Relaxed surfaces of Zr3In (Pm-3n)

Miller indices refer to the conventional cell with roughly a = 5.7 Å. A slab's termination, or an adsorbate's site, needn't be the most stable one. Unless it was free, the lattice is the bulk crystal's, which may come from another functional.

A (100) slab (8 In and 24 Zr atoms), relaxed in r2SCAN:
32
Lattice="7.982 0 0 0 7.982 0 0 0 26.2883" pbc="T T F"
Zr 1.996 1.996 7.678
In 3.984 0.007 8.867
In 0.007 3.984 8.867
Zr 7.03 1.006 9.034
Zr 4.944 2.985 9.034
Zr 2.985 4.944 9.034
Zr 1.006 7.03 9.034
Zr 5.987 5.987 10.18
Zr 1.996 1.996 10.367
Zr 5.029 0.971 11.712
Zr 6.944 3.02 11.712
Zr 0.971 5.029 11.712
Zr 3.02 6.944 11.712
In 4 4 11.759
In 7.973 7.973 11.759
Zr 5.987 5.987 13.123
Zr 1.996 1.996 13.165
In 3.982 0.009 14.529
In 0.009 3.982 14.529
Zr 7.011 1.038 14.576
Zr 4.962 2.953 14.576
Zr 2.953 4.962 14.576
Zr 1.038 7.011 14.576
Zr 5.987 5.987 15.921
Zr 1.996 1.996 16.109
Zr 4.997 0.953 17.255
Zr 6.976 3.038 17.255
Zr 0.953 4.997 17.255
Zr 3.038 6.976 17.255
In 3.998 3.998 17.421
In 7.975 7.975 17.421
Zr 5.987 5.987 18.61

A (100) slab with H added as an adsorbate (1 H, 8 In and 24 Zr atoms), relaxed in r2SCAN with the first 23 atoms held:
33
Lattice="7.982 0 0 0 7.982 0 0 0 26.2883" pbc="T T F"
Zr 1.996 1.996 6.428
In 3.984 0.007 7.617
In 0.007 3.984 7.617
Zr 7.03 1.006 7.784
Zr 4.944 2.985 7.784
Zr 2.985 4.944 7.784
Zr 1.006 7.03 7.784
Zr 5.987 5.987 8.93
Zr 1.996 1.996 9.117
Zr 5.029 0.971 10.462
Zr 6.944 3.02 10.462
In 4 4 10.509
Zr 0.971 5.029 10.462
Zr 3.02 6.944 10.462
In 7.973 7.973 10.509
Zr 1.996 1.996 11.915
Zr 5.987 5.987 11.873
In 3.982 0.009 13.279
Zr 7.011 1.038 13.326
Zr 4.962 2.953 13.326
In 0.009 3.982 13.279
Zr 2.953 4.962 13.326
Zr 1.038 7.011 13.326
Zr 5.992 5.981 14.655
Zr 1.98 2.012 14.94
Zr 4.967 0.925 16.012
Zr 6.945 3.044 15.987
Zr 0.948 5.029 15.987
Zr 3.066 7.006 16.012
In 4.003 4.026 16.169
In 7.947 7.97 16.169
H 0.976 3.015 16.438
Zr 5.997 5.976 17.356

A (100) slab with H added as an adsorbate (1 H, 8 In and 24 Zr atoms), relaxed in r2SCAN with the first 23 atoms held:
33
Lattice="7.982 0 0 0 7.982 0 0 0 26.2883" pbc="T T F"
Zr 1.996 1.996 6.428
In 3.984 0.007 7.617
In 0.007 3.984 7.617
Zr 7.03 1.006 7.784
Zr 4.944 2.985 7.784
Zr 2.985 4.944 7.784
Zr 1.006 7.03 7.784
Zr 5.987 5.987 8.93
Zr 1.996 1.996 9.117
Zr 5.029 0.971 10.462
Zr 6.944 3.02 10.462
In 4 4 10.509
Zr 0.971 5.029 10.462
Zr 3.02 6.944 10.462
In 7.973 7.973 10.509
Zr 1.996 1.996 11.915
Zr 5.987 5.987 11.873
In 3.982 0.009 13.279
Zr 7.011 1.038 13.326
Zr 4.962 2.953 13.326
In 0.009 3.982 13.279
Zr 2.953 4.962 13.326
Zr 1.038 7.011 13.326
Zr 5.986 5.986 14.666
Zr 1.995 1.996 14.851
Zr 5.003 0.983 16.016
Zr 6.97 3.007 16.015
In 7.942 0.016 16.128
In 4.03 3.975 16.128
Zr 0.994 5.031 16.069
Zr 2.997 6.941 16.068
Zr 5.986 5.986 17.343
H 1.995 5.987 17.578

A (100) slab (12 In and 36 Zr atoms), relaxed in r2SCAN:
48
Lattice="7.982 0 0 0 7.982 0 0 0 31.9325" pbc="T T F"
Zr 1.996 1.996 7.666
In 3.986 0.005 8.87
In 0.005 3.986 8.87
Zr 7.03 1.008 9.034
Zr 4.943 2.983 9.034
Zr 2.983 4.943 9.034
Zr 1.008 7.03 9.034
Zr 5.987 5.987 10.195
Zr 1.996 1.996 10.352
Zr 5.024 0.976 11.722
Zr 6.949 3.015 11.722
Zr 0.976 5.024 11.722
Zr 3.015 6.949 11.722
In 3.996 3.996 11.758
In 7.977 7.977 11.758
Zr 5.987 5.987 13.134
Zr 1.996 1.996 13.163
In 3.988 0.003 14.551
Zr 6.987 1.002 14.566
Zr 4.986 2.989 14.566
In 0.003 3.988 14.551
Zr 2.989 4.986 14.566
Zr 1.002 6.987 14.566
Zr 5.987 5.987 15.947
Zr 1.996 1.996 15.985
Zr 4.993 0.995 17.366
Zr 6.98 2.996 17.366
In 3.994 3.994 17.382
Zr 0.995 4.993 17.366
Zr 2.996 6.98 17.366
In 7.979 7.979 17.382
Zr 1.996 1.996 18.798
Zr 5.987 5.987 18.769
In 3.986 0.005 20.174
Zr 7.006 1.033 20.211
Zr 4.967 2.958 20.211
In 0.005 3.986 20.174
Zr 2.958 4.967 20.211
Zr 1.033 7.006 20.211
Zr 5.987 5.987 21.58
Zr 1.996 1.996 21.738
Zr 4.999 0.952 22.898
Zr 6.974 3.039 22.898
Zr 0.952 4.999 22.898
Zr 3.039 6.974 22.898
In 3.996 3.996 23.063
In 7.977 7.977 23.063
Zr 5.987 5.987 24.267

A (100) slab (6 In and 18 Zr atoms), relaxed in r2SCAN with the first 12 atoms held:
24
Lattice="5.6442 0 0 0 5.6442 0 0 0 30.5214" pbc="T T F"
In 0 0 11.733
Zr 2.822 1.411 11.733
Zr 2.822 4.233 11.733
Zr 0 2.822 13.144
Zr 1.411 0 14.555
Zr 4.233 0 14.555
In 2.822 2.822 14.555
Zr 0 2.822 15.966
In 0 0 17.377
Zr 2.822 1.411 17.377
Zr 2.822 4.233 17.377
Zr 0 2.822 18.788
Zr 0 2.822 7.576
In 2.822 2.822 8.791
Zr 1.353 0 8.994
Zr 4.291 0 8.994
Zr 0 2.822 10.277
Zr 1.412 0 20.223
Zr 4.232 0 20.223
In 2.822 2.822 20.186
Zr 0 2.822 21.68
Zr 2.822 1.375 22.878
Zr 2.822 4.269 22.878
In 0 0 23.039

A (211) slab (10 In and 30 Zr atoms), relaxed in r2SCAN:
40
Lattice="7.982 0 0 0 9.776 0 0 0 25.369" pbc="T T F"
Zr 2.824 4.142 7.735
Zr 5.158 9.03 7.735
Zr 2.077 0.677 8.117
In 7.95 3.165 8.075
Zr 5.905 5.565 8.117
In 0.032 8.053 8.075
Zr 4.937 2.478 8.667
Zr 3.045 7.366 8.667
Zr 6.98 0.788 9.775
Zr 1.002 5.676 9.775
Zr 1.993 2.465 10.349
Zr 5.989 7.353 10.349
In 4.002 0.009 10.412
In 3.98 4.897 10.412
Zr 6.933 4.069 10.903
Zr 1.049 8.957 10.903
Zr 4.991 2.44 12.121
Zr 2.991 7.328 12.121
In 0 1.629 12.684
Zr 1.985 4.073 12.684
In 0 6.517 12.684
Zr 5.997 8.961 12.684
Zr 2.991 0.819 13.248
Zr 4.991 5.707 13.248
Zr 6.933 4.078 14.466
Zr 1.049 8.966 14.466
Zr 5.989 0.794 15.02
In 3.98 3.249 14.957
Zr 1.993 5.682 15.02
In 4.002 8.137 14.957
Zr 1.002 2.471 15.594
Zr 6.98 7.359 15.594
Zr 3.045 0.781 16.702
Zr 4.937 5.669 16.702
In 0.032 0.094 17.294
Zr 5.905 2.582 17.252
In 7.95 4.982 17.294
Zr 2.077 7.47 17.252
Zr 2.824 4.005 17.633
Zr 5.158 8.893 17.633

A (210) slab (20 In and 60 Zr atoms), relaxed in r2SCAN:
80
Lattice="11.2883 0 0 0 12.6207 0 0 0 27.6207" pbc="T T F"
In 0 12.436 7.612
Zr 0 5.039 8.353
Zr 5.644 5.06 8.378
In 2.83 3.691 8.676
In 8.458 3.691 8.676
Zr 2.749 0.441 8.75
Zr 8.54 0.441 8.75
Zr 2.825 6.8 8.926
Zr 8.463 6.8 8.926
Zr 1.448 10.088 8.965
Zr 4.182 10.114 8.952
Zr 7.107 10.114 8.952
Zr 9.84 10.088 8.965
Zr 0 2.438 9.363
Zr 5.644 2.472 9.379
In 0 7.58 10.041
In 5.644 7.604 10.034
Zr 0 12.583 10.649
Zr 5.644 12.593 10.584
Zr 2.848 1.86 11.226
Zr 8.441 1.86 11.226
Zr 1.411 5.058 11.184
Zr 4.239 5.066 11.192
Zr 7.049 5.066 11.192
Zr 9.877 5.058 11.184
Zr 2.834 8.253 11.315
Zr 8.454 8.253 11.315
In 2.818 11.372 11.35
In 8.47 11.372 11.35
Zr 0 10.087 12.022
Zr 5.644 10.113 11.977
In 0 2.503 12.491
In 5.644 2.514 12.479
Zr 0 7.565 13.242
Zr 5.644 7.573 13.254
Zr 2.817 3.134 13.744
Zr 8.471 3.134 13.744
Zr 4.239 0.011 13.79
Zr 7.05 0.011 13.79
In 2.822 6.31 13.81
In 8.466 6.31 13.81
Zr 1.405 12.609 13.831
Zr 9.883 12.609 13.831
Zr 2.827 9.487 13.876
Zr 8.461 9.487 13.876
Zr 0 5.048 14.367
Zr 5.644 5.055 14.379
In 0 10.106 15.142
In 5.644 10.117 15.13
Zr 0 2.508 15.644
Zr 5.644 2.534 15.599
In 2.826 1.248 16.27
In 8.463 1.248 16.27
Zr 2.81 4.368 16.306
Zr 8.478 4.368 16.306
Zr 1.405 7.555 16.428
Zr 4.233 7.563 16.436
Zr 7.055 7.563 16.436
Zr 9.883 7.555 16.428
Zr 2.797 10.76 16.395
Zr 8.492 10.76 16.395
Zr 0 0.028 17.036
Zr 5.644 0.038 16.972
In 0 5.016 17.587
In 5.644 5.041 17.58
Zr 0 10.149 18.242
Zr 5.644 10.182 18.258
Zr 1.462 2.507 18.669
Zr 4.196 2.533 18.656
Zr 7.092 2.533 18.656
Zr 9.826 2.507 18.669
Zr 2.819 5.82 18.695
Zr 8.469 5.82 18.695
In 2.814 8.93 18.945
In 8.474 8.93 18.945
Zr 2.895 12.179 18.87
Zr 8.393 12.179 18.87
Zr 0 7.561 19.243
Zr 5.644 7.582 19.268
In 5.644 0.184 20.009

A (111) slab (16 In and 48 Zr atoms), relaxed in r2SCAN:
64
Lattice="7.982 0 0 0 13.8253 0 0 0 28.0346" pbc="T T F"
In 7.953 13.823 7.685
Zr 4.821 0.52 8.402
Zr 2.081 2.405 8.411
Zr 5.103 3.716 8.443
Zr 1.078 10.847 8.422
Zr 0.708 7.599 8.475
Zr 6.176 9.499 8.456
In 0.025 4.616 9.095
In 3.966 11.513 9.171
Zr 2.996 5.133 9.904
Zr 6.026 6.926 9.895
Zr 2.994 8.666 9.911
Zr 6.979 1.745 9.962
Zr 6.943 12.11 9.978
Zr 2.001 13.795 9.965
In 3.977 2.266 10.792
In 0.014 9.258 10.827
Zr 1.029 2.914 11.526
Zr 5.971 4.578 11.483
Zr 0.993 6.37 11.49
Zr 5.006 9.775 11.54
Zr 2 11.503 11.589
Zr 4.953 13.248 11.586
In 7.98 0.002 12.402
In 3.995 6.909 12.357
Zr 2.99 0.564 13.234
Zr 5.983 2.299 13.196
Zr 3.003 4.038 13.191
Zr 6.972 7.496 13.189
Zr 2.006 9.208 13.225
Zr 6.98 10.95 13.229
In 7.976 4.623 13.98
In 3.997 11.507 14.054
Zr 5.99 0.005 14.838
Zr 1.001 1.74 14.8
Zr 4.993 5.18 14.806
Zr 1.985 6.922 14.81
Zr 5.001 8.634 14.846
Zr 0.988 12.091 14.843
In 3.993 2.302 15.633
In 7.978 9.221 15.678
Zr 7.02 2.882 16.449
Zr 1.991 4.626 16.445
Zr 6.967 6.354 16.495
Zr 2.998 9.76 16.545
Zr 2.962 13.215 16.509
Zr 6.002 11.551 16.552
In 0.014 0.038 17.243
In 3.977 6.871 17.208
Zr 4.994 0.559 18.073
Zr 1.99 2.334 18.069
Zr 5.03 4.019 18.057
Zr 0.997 7.463 18.123
Zr 5.947 9.204 18.14
Zr 0.995 10.997 18.131
In 0.025 4.617 18.864
In 3.966 11.514 18.939
Zr 7.152 1.784 19.633
Zr 2.914 5.282 19.613
Zr 5.797 6.631 19.579
Zr 3.283 8.53 19.56
Zr 6.87 12.414 19.592
Zr 1.91 13.725 19.624
In 4.02 2.307 20.35

A (110) slab (6 In and 18 Zr atoms), relaxed in r2SCAN with the first 8 atoms held:
24
Lattice="5.6442 0 0 0 7.982 0 0 0 25.9753" pbc="T T F"
Zr 1.411 1.996 11.491
Zr 4.233 1.996 11.491
Zr 0 4.989 12.489
Zr 2.822 6.984 12.489
In 0 0 13.487
In 2.822 3.991 13.487
Zr 2.822 0.998 14.484
Zr 0 2.993 14.484
Zr 1.411 5.987 7.868
Zr 4.233 5.987 7.868
Zr 0 1.01 8.591
Zr 2.822 2.981 8.591
In 2.822 0.077 9.511
In 0 3.914 9.511
Zr 2.822 5 10.495
Zr 0 6.973 10.495
Zr 1.411 5.987 15.532
Zr 4.233 5.987 15.532
Zr 0 1.006 16.44
Zr 2.822 2.985 16.44
In 2.822 0.054 17.497
In 0 3.937 17.497
Zr 2.822 5.111 18.21
Zr 0 6.862 18.21

A (310) slab (24 In and 72 Zr atoms), relaxed in r2SCAN:
96
Lattice="5.6442 0 0 0 35.6968 0 0 0 25.709" pbc="T T F"
Zr 2.822 18.276 7.903
Zr 1.395 33.056 7.906
Zr 4.249 33.056 7.906
Zr 2.822 0.105 8.124
Zr 0 22.773 8.11
Zr 0 4.765 8.191
In 2.822 21.368 8.202
In 2.822 3.391 8.341
In 0 12.324 8.529
In 0 30.349 8.505
Zr 0 20.008 8.761
Zr 0 2.088 8.904
Zr 2.822 24.418 8.896
Zr 2.822 6.446 8.961
Zr 1.411 9.785 9.437
Zr 4.233 9.785 9.437
Zr 1.419 27.757 9.482
Zr 4.225 27.757 9.482
Zr 0 17.43 9.621
Zr 2.822 12.811 9.655
Zr 2.822 30.785 9.818
Zr 0 35.202 9.887
In 2.822 15.972 9.969
In 0 7.128 10.126
In 0 25.081 10.087
Zr 2.822 19.11 10.458
In 2.822 33.852 10.461
Zr 0 14.671 10.588
Zr 2.822 1.262 10.682
Zr 0 32.509 10.796
Zr 1.404 22.383 10.859
Zr 4.24 22.383 10.859
Zr 1.407 4.46 10.975
Zr 4.237 4.46 10.975
Zr 2.822 7.601 11.499
Zr 0 12.02 11.538
Zr 2.822 25.502 11.475
Zr 0 29.863 11.627
In 0 19.64 11.798
In 0 1.779 12.019
In 2.822 10.74 12
In 2.822 28.587 12.094
Zr 2.822 13.878 12.328
Zr 0 9.365 12.43
Zr 0 27.228 12.476
Zr 2.822 31.655 12.625
Zr 1.4 16.921 12.668
Zr 4.244 16.921 12.668
Zr 1.4 34.84 13.041
Zr 4.244 34.84 13.041
Zr 2.822 20.105 13.084
Zr 0 24.532 13.233
Zr 0 6.699 13.279
Zr 2.822 2.185 13.381
In 2.822 23.173 13.615
In 2.822 5.324 13.709
In 0 14.284 13.69
In 0 32.121 13.911
Zr 0 21.898 14.082
Zr 0 4.044 14.171
Zr 2.822 8.463 14.21
Zr 2.822 26.259 14.234
Zr 1.407 11.604 14.734
Zr 4.237 11.604 14.734
Zr 1.404 29.377 14.85
Zr 4.24 29.377 14.85
Zr 0 19.252 14.913
Zr 2.822 14.802 15.027
Zr 0 1.393 15.121
In 2.822 17.908 15.248
Zr 2.822 32.651 15.251
In 0 8.936 15.583
In 0 26.679 15.622
In 2.822 0.091 15.74
Zr 0 16.558 15.822
Zr 2.822 20.975 15.891
Zr 2.822 3.253 16.054
Zr 0 34.331 16.088
Zr 1.419 24.004 16.227
Zr 4.225 24.004 16.227
Zr 1.411 6.279 16.272
Zr 4.233 6.279 16.272
Zr 2.822 9.617 16.748
Zr 0 13.976 16.805
Zr 2.822 27.342 16.813
Zr 0 31.752 16.948
In 0 3.739 17.18
In 0 21.411 17.204
In 2.822 12.672 17.368
Zr 0 11.299 17.518
In 2.822 30.392 17.507
Zr 2.822 15.958 17.585
Zr 0 28.987 17.599
Zr 1.395 18.704 17.803
Zr 4.249 18.704 17.803
Zr 2.822 33.485 17.806

A (221) slab (24 In and 72 Zr atoms), relaxed in r2SCAN:
96
Lattice="12.6207 0 0 -5.0483 15.1449 0 0 0 26.2883" pbc="T T F"
In -1.3 7.894 7.619
Zr 8.762 6.271 7.747
Zr 6.161 13.918 7.78
Zr 8.713 0.547 8.214
Zr 6.186 8.125 8.218
Zr -0.53 4.982 8.52
Zr 5.81 4.98 8.536
In 2.58 5.181 8.47
Zr -2.996 12.463 8.542
Zr 3.321 12.573 8.518
In 0.082 12.787 8.49
Zr 11.346 1.58 8.964
Zr 8.803 9.176 8.954
Zr 1.237 7.938 9.319
Zr 3.763 0.372 9.37
In 6.327 2.102 9.408
Zr 8.847 3.966 9.414
In 3.803 9.681 9.411
Zr 6.344 11.573 9.396
Zr 1.259 2.618 9.796
Zr -1.249 10.159 9.77
Zr -4.405 14.311 10.231
Zr -1.909 6.727 10.324
Zr 4.426 6.747 10.353
In 7.579 6.675 10.441
Zr 1.908 14.333 10.366
In 5.048 14.253 10.46
Zr 3.818 3.395 10.734
Zr 1.306 10.993 10.739
Zr 1.24 5.676 11.176
Zr -1.314 13.261 11.182
Zr 8.852 1.854 11.257
In 11.352 3.786 11.263
Zr 6.303 9.422 11.253
In 8.831 11.345 11.25
Zr 6.348 4.173 11.75
Zr 3.811 11.752 11.768
In 2.52 0.888 12.147
In 0.002 8.462 12.146
Zr 5.636 0.864 12.17
Zr 12.009 0.872 12.173
Zr 3.124 8.434 12.178
Zr 9.479 8.431 12.211
Zr 8.849 5.013 12.748
Zr 6.332 12.588 12.708
Zr 1.255 3.589 13.085
In 3.791 5.465 13.14
Zr -1.27 11.168 13.089
In 1.257 13.046 13.148
Zr 6.318 7.342 13.2
Zr 3.793 14.921 13.203
Zr -3.801 13.497 13.541
Zr -1.284 5.922 13.58
Zr 4.461 2.501 14.119
In 7.577 2.478 14.141
Zr 10.708 2.494 14.115
In 5.046 10.049 14.143
Zr 1.925 10.076 14.11
Zr 8.19 10.079 14.077
Zr 1.237 6.758 14.52
Zr -1.3 14.337 14.539
Zr 1.244 1.511 15.032
In 8.838 7.166 15.038
Zr -1.255 9.089 15.035
In 6.317 14.725 15.025
Zr 6.362 5.25 15.106
Zr 3.808 12.834 15.112
Zr 3.742 7.517 15.549
Zr 1.23 15.115 15.554
In 0 4.258 15.828
In -2.531 11.835 15.847
Zr 3.141 4.177 15.923
Zr 0.622 11.764 15.935
Zr 6.958 11.783 15.964
Zr 9.453 4.2 16.058
Zr 8.838 0.747 16.492
Zr 6.298 8.351 16.518
In 3.769 1.263 16.88
Zr 6.334 2.994 16.919
Zr -1.296 6.937 16.892
In 1.245 8.829 16.877
Zr -3.799 14.544 16.874
Zr 3.811 10.572 16.969
Zr 11.372 1.785 17.324
Zr 8.866 9.335 17.334
Zr 8.045 6.048 17.746
In 4.966 5.724 17.799
Zr 1.728 5.938 17.77
In 2.469 13.329 17.819
Zr -0.762 13.53 17.752
Zr 5.578 13.529 17.768
Zr 1.383 2.819 18.075
Zr -1.137 10.385 18.07
Zr -1.113 4.593 18.508
Zr -3.714 12.24 18.542
In 6.348 10.616 18.67

A (321) slab (14 In and 42 Zr atoms), relaxed in r2SCAN with the first 18 atoms held:
56
Lattice="9.776 0 0 3.2587 12.1928 0 0 0 25.1821" pbc="T T F"
Zr 8.961 5.443 10.894
Zr 7.332 8.491 10.894
Zr 5.703 6.314 11.648
Zr 4.073 9.362 11.648
Zr 8.961 2.177 12.025
Zr 10.591 8.274 12.025
In 6.517 11.322 12.025
In 11.405 11.322 12.025
Zr 5.703 1.089 12.403
Zr 4.073 4.137 12.403
Zr 2.444 1.96 13.157
Zr 10.591 5.008 13.157
Zr 7.332 3.919 13.534
In 3.259 6.967 13.534
In 8.147 6.967 13.534
Zr 8.961 10.015 13.534
Zr 5.703 8.927 13.911
Zr 4.073 11.975 13.911
In 9.781 0.13 7.63
In 8.002 12.179 7.622
Zr 5.764 2.868 7.672
Zr 7.425 9.128 7.812
Zr 2.338 2.1 7.946
Zr 10.675 5.123 8.109
Zr 7.281 5.845 8.644
Zr 8.973 2.929 8.694
Zr 4.117 4.77 9.021
In 9.766 7.824 9.04
In 4.868 7.884 8.98
Zr 5.657 10.903 9.049
Zr 12.107 9.869 9.337
Zr 7.309 0.708 9.382
Zr 4.112 1.601 10.144
Zr 8.955 10.663 10.165
Zr 0.801 0.455 10.488
In 6.529 3.507 10.542
Zr 2.48 6.56 10.488
In 1.645 3.503 10.55
Zr 7.316 0.667 14.693
Zr 12.23 9.789 14.655
In 4.867 2.614 14.925
Zr 7.358 11.752 15.007
In 9.792 2.613 15.071
Zr 5.72 5.677 15.151
Zr 2.525 4.621 15.4
Zr 10.546 7.609 15.366
Zr 8.933 5.459 16.062
Zr 7.433 8.444 16.155
Zr 3.96 7.629 16.393
Zr 2.461 1.437 16.493
In 9.826 10.413 16.516
In 5.016 10.505 16.552
Zr 9.047 0.04 16.762
Zr 7.227 3.171 16.77
Zr 5.465 1.003 17.342
Zr 4.374 3.961 17.495
